Relaxed surfaces of TaHfPd6 (P63/mmc)

Miller indices refer to the conventional cell with roughly a = 5.6 Å, c = 9.2 Å. A slab's termination, or an adsorbate's site, needn't be the most stable one. Unless it was free, the lattice is the bulk crystal's, which may come from another functional.

A (0001) slab (4 Hf, 24 Pd and 4 Ta atoms), relaxed in r2SCAN with the first 16 atoms held:
32
Lattice="5.564 0 0 -2.782 4.8185 0 0 0 31.1796" pbc="T T F"
Ta 0 0 12.123
Pd 2.782 0 12.123
Pd -1.391 2.409 12.123
Pd 1.391 2.409 12.123
Pd 0 1.595 14.434
Hf 2.782 1.606 14.434
Pd -1.401 4.021 14.434
Pd 1.401 4.021 14.434
Ta 0 0 16.745
Pd 2.782 0 16.745
Pd -1.391 2.409 16.745
Pd 1.391 2.409 16.745
Pd 1.381 0.797 19.057
Pd 4.183 0.797 19.057
Hf 0 3.212 19.057
Pd 2.782 3.224 19.057
Pd -1.382 2.414 7.453
Pd 1.382 2.414 7.453
Pd 0 4.808 7.453
Ta 0 0 7.726
Hf 0 3.212 9.611
Pd 1.386 0.8 9.842
Pd 4.178 0.8 9.842
Pd 2.782 3.218 9.842
Pd 2.782 0 21.362
Pd -1.391 2.409 21.362
Pd 1.391 2.409 21.362
Ta 0 0 21.464
Pd 0 1.578 23.64
Hf 2.782 1.606 23.562
Pd -1.416 4.03 23.64
Pd 1.416 4.03 23.64

A (10-10) slab (6 Hf, 36 Pd and 6 Ta atoms), relaxed in r2SCAN with the first 16 atoms held:
48
Lattice="5.564 0 0 0 9.2455 0 0 0 28.6582" pbc="T T F"
Pd 1.381 2.311 12.319
Pd 4.183 2.311 12.319
Ta 0 0 13.116
Pd 2.782 0 13.116
Ta 0 4.623 13.116
Pd 2.782 4.623 13.116
Pd 1.381 6.934 13.913
Pd 4.183 6.934 13.913
Pd 0 2.311 14.711
Hf 2.782 2.311 14.722
Pd 1.391 0 15.525
Pd 4.173 0 15.525
Pd 1.391 4.623 15.525
Pd 4.173 4.623 15.525
Hf 0 6.934 16.328
Pd 2.782 6.934 16.34
Pd 1.412 2.311 7.491
Pd 4.152 2.311 7.491
Pd 0 0.016 8.284
Pd 0 4.607 8.284
Ta 2.782 0.11 8.477
Ta 2.782 4.513 8.477
Pd 1.42 6.934 8.969
Pd 4.144 6.934 8.969
Hf 0 2.311 9.726
Pd 2.782 2.311 9.973
Pd 1.379 4.624 10.728
Pd 4.185 4.624 10.728
Pd 1.379 9.244 10.728
Pd 4.185 9.244 10.728
Hf 2.782 6.934 11.323
Pd 0 6.934 11.49
Pd 1.393 2.311 17.168
Pd 4.171 2.311 17.168
Pd 0 0.012 17.91
Pd 0 4.611 17.91
Ta 2.782 0.034 18.076
Ta 2.782 4.588 18.076
Pd 1.405 6.934 18.701
Pd 4.159 6.934 18.701
Hf 0 2.311 19.593
Pd 2.782 2.311 19.649
Pd 1.404 0.007 20.332
Pd 4.16 0.007 20.332
Pd 1.404 4.615 20.332
Pd 4.16 4.615 20.332
Pd 0 6.934 21.038
Hf 2.782 6.934 20.985

A (10-11) slab (6 Hf, 36 Pd and 6 Ta atoms), relaxed in r2SCAN with the first 16 atoms held:
48
Lattice="5.564 0 0 2.782 10.4258 0 0 0 26.3998" pbc="T T F"
Pd 1.401 3.554 11.773
Pd 4.163 3.554 11.773
Pd 1.391 0.759 12.134
Pd 4.173 0.759 12.134
Ta 2.782 5.972 12.134
Pd 5.564 5.972 12.134
Pd 4.163 8.39 12.495
Pd 6.965 8.39 12.495
Hf 2.782 2.437 13.915
Pd 5.564 2.432 13.925
Pd 1.391 4.858 14.271
Pd 4.173 4.858 14.271
Ta 2.782 10.071 14.271
Pd 5.564 10.071 14.271
Pd 2.782 7.284 14.617
Hf 5.564 7.279 14.627
Pd 4.183 5.957 7.568
Pd 6.945 5.957 7.568
Pd 1.404 3.04 7.915
Pd 4.16 3.04 7.915
Pd 2.782 8.288 7.869
Ta 5.564 8.253 8.098
Pd 1.395 0.222 8.185
Pd 4.169 0.222 8.185
Hf 5.564 4.675 9.477
Pd 2.782 4.729 9.666
Ta 2.782 1.958 9.855
Pd 5.564 1.871 10.007
Pd 4.168 7.119 10.051
Pd 6.96 7.119 10.051
Hf 2.782 9.565 10.213
Pd 5.564 9.536 10.389
Pd 1.376 1.296 16.071
Pd 4.188 1.296 16.071
Pd 2.782 3.729 16.401
Pd 4.161 8.962 16.415
Pd 6.967 8.962 16.415
Ta 5.564 3.655 16.56
Pd 4.18 6.149 16.774
Pd 6.948 6.149 16.774
Pd 2.782 0.127 18.196
Hf 5.564 0.182 18.258
Ta 5.564 7.875 18.39
Pd 2.782 7.795 18.529
Pd 1.383 2.606 18.571
Pd 4.181 2.606 18.571
Hf 2.782 4.989 18.796
Pd 5.564 5.033 18.873

A (20-21) slab (10 Hf, 60 Pd and 10 Ta atoms), relaxed in r2SCAN with the first 28 atoms held:
80
Lattice="5.564 0 0 2.782 19.1085 0 0 0 26.6571" pbc="T T F"
Pd 2.782 5.897 11.202
Hf 5.564 5.9 11.191
Pd 4.183 15.456 11.186
Pd 6.945 15.456 11.186
Ta 2.782 3.258 12.163
Pd 5.564 3.258 12.163
Pd 4.173 12.813 12.163
Pd 6.955 12.813 12.163
Pd 2.782 0.619 13.123
Hf 5.564 0.617 13.134
Pd 4.163 10.169 13.14
Pd 6.965 10.169 13.14
Ta 2.782 7.732 13.329
Pd 5.564 7.732 13.329
Pd 4.173 17.286 13.329
Pd 6.955 17.286 13.329
Pd 1.401 5.294 13.517
Pd 4.163 5.294 13.517
Pd 2.782 14.844 13.534
Hf 5.564 14.847 13.523
Pd 1.391 2.651 14.494
Pd 4.173 2.651 14.494
Ta 2.782 12.205 14.494
Pd 5.564 12.205 14.494
Pd 1.381 0.008 15.471
Pd 4.183 0.008 15.471
Pd 2.782 9.566 15.455
Hf 5.564 9.563 15.466
Pd 2.782 4.433 7.592
Ta 5.564 4.505 7.795
Hf 2.782 1.87 8.438
Pd 5.564 1.922 8.476
Pd 4.188 11.421 8.502
Pd 6.94 11.421 8.502
Pd 4.188 18.51 8.643
Pd 6.94 18.51 8.643
Pd 2.782 8.946 8.666
Pd 1.365 6.545 8.815
Pd 4.199 6.545 8.815
Ta 5.564 9.027 8.873
Pd 5.564 16.064 8.881
Hf 2.782 16.155 8.953
Pd 2.782 13.548 9.733
Pd 1.407 3.84 9.883
Pd 4.157 3.84 9.883
Ta 5.564 13.335 9.883
Hf 2.782 10.798 10.651
Pd 1.406 1.218 10.794
Pd 4.158 1.218 10.794
Ta 5.564 17.898 10.845
Pd 5.564 10.766 10.867
Pd 1.397 8.335 11.021
Pd 4.167 8.335 11.021
Pd 2.782 17.894 11.007
Pd 1.406 7.119 15.601
Pd 4.158 7.119 15.601
Pd 5.564 16.695 15.636
Pd 5.564 4.676 15.816
Pd 4.162 14.251 15.81
Pd 6.966 14.251 15.81
Ta 2.782 16.68 15.799
Hf 2.782 4.688 15.994
Pd 2.782 2.059 16.795
Pd 4.156 11.569 16.823
Pd 6.972 11.569 16.823
Ta 5.564 2.013 16.932
Pd 1.363 8.829 17.729
Pd 4.201 8.829 17.729
Ta 5.564 6.471 17.758
Hf 5.564 18.537 17.817
Pd 2.782 18.456 17.854
Pd 2.782 6.483 17.982
Hf 2.782 13.6 17.993
Pd 4.156 16.063 17.975
Pd 6.972 16.063 17.975
Pd 5.564 13.629 18.064
Pd 1.386 4.11 18.2
Pd 4.178 4.11 18.2
Pd 1.385 1.41 19.044
Pd 4.179 1.41 19.044
